Relaxed crystal structures

UCoAs2 (P4/nmm), relaxed in PBE:
{"group": "P4/nmm", "origin": 2, "cell": {"a": 3.995, "c": 8.869}, "sites": [["U", "2c", 0.25, 0.25, 0.247], ["Co", "2a", 0.75, 0.25, 0], ["As", "2b", 0.75, 0.25, 0.5], ["As", "2c", 0.25, 0.25, 0.8436]]}

LiPdPtAs (P4/nmm), relaxed in r2SCAN:
{"group": "P4/nmm", "origin": 2, "cell": {"a": 4.526, "c": 5.599}, "sites": [["Li", "2c", 0.25, 0.25, 0.2533], ["Pt", "2a", 0.75, 0.25, 0], ["Pd", "2b", 0.75, 0.25, 0.5], ["As", "2c", 0.25, 0.25, 0.7578]]}

LiMnPdAs (Cmme), relaxed in r2SCAN:
{"group": "Cmme", "cell": {"a": 5.94, "b": 6.868, "c": 5.644}, "sites": [["Li", "4g", 0, 0.25, 0.2862], ["Mn", "4a", 0.25, 0, 0], ["Pd", "4b", 0.25, 0, 0.5], ["As", "4g", 0, 0.25, 0.7742]]}

LiMgPdAs (P4/nmm), no spin, relaxed in r2SCAN:
{"group": "P4/nmm", "origin": 2, "cell": {"a": 4.733, "c": 5.609}, "sites": [["Li", "2c", 0.25, 0.25, 0.3051], ["Mg", "2a", 0.75, 0.25, 0], ["Pd", "2b", 0.75, 0.25, 0.5], ["As", "2c", 0.25, 0.25, 0.7643]]}

URuAs2 (P4/nmm), relaxed in r2SCAN:
{"group": "P4/nmm", "origin": 2, "cell": {"a": 4.109, "c": 9.141}, "sites": [["U", "2c", 0.25, 0.25, 0.2577], ["Ru", "2a", 0.75, 0.25, 0], ["As", "2b", 0.75, 0.25, 0.5], ["As", "2c", 0.25, 0.25, 0.8478]]}

PaCoAs2 (P4/nmm), relaxed in r2SCAN:
{"group": "P4/nmm", "origin": 2, "cell": {"a": 4.018, "c": 8.946}, "sites": [["Pa", "2c", 0.25, 0.25, 0.2486], ["Co", "2a", 0.75, 0.25, 0], ["As", "2b", 0.75, 0.25, 0.5], ["As", "2c", 0.25, 0.25, 0.8528]]}

PaCoSbAs (P4/nmm), relaxed in PBE:
{"group": "P4/nmm", "origin": 2, "cell": {"a": 4.173, "c": 9.15}, "sites": [["Pa", "2c", 0.25, 0.25, 0.2229], ["Co", "2a", 0.75, 0.25, 0], ["Sb", "2b", 0.75, 0.25, 0.5], ["As", "2c", 0.25, 0.25, 0.8527]]}

PaRuAs2 (P4/nmm), relaxed in r2SCAN:
{"group": "P4/nmm", "origin": 2, "cell": {"a": 4.094, "c": 9.098}, "sites": [["Pa", "2c", 0.25, 0.25, 0.2537], ["Ru", "2a", 0.75, 0.25, 0], ["As", "2b", 0.75, 0.25, 0.5], ["As", "2c", 0.25, 0.25, 0.843]]}

PaRuSbAs (P4/nmm), relaxed in PBE:
{"group": "P4/nmm", "origin": 2, "cell": {"a": 4.219, "c": 9.359}, "sites": [["Pa", "2c", 0.25, 0.25, 0.2277], ["Ru", "2a", 0.75, 0.25, 0], ["Sb", "2b", 0.75, 0.25, 0.5], ["As", "2c", 0.25, 0.25, 0.8385]]}

ThCoSbAs (P4/nmm), relaxed in PBE:
{"group": "P4/nmm", "origin": 2, "cell": {"a": 4.218, "c": 9.687}, "sites": [["Th", "2c", 0.25, 0.25, 0.2249], ["Co", "2a", 0.75, 0.25, 0], ["Sb", "2b", 0.75, 0.25, 0.5], ["As", "2c", 0.25, 0.25, 0.869]]}

PaRuSbAs (P4/nmm), relaxed in r2SCAN:
{"group": "P4/nmm", "origin": 2, "cell": {"a": 4.201, "c": 9.376}, "sites": [["Pa", "2c", 0.25, 0.25, 0.2286], ["Ru", "2a", 0.75, 0.25, 0], ["Sb", "2b", 0.75, 0.25, 0.5], ["As", "2c", 0.25, 0.25, 0.8426]]}
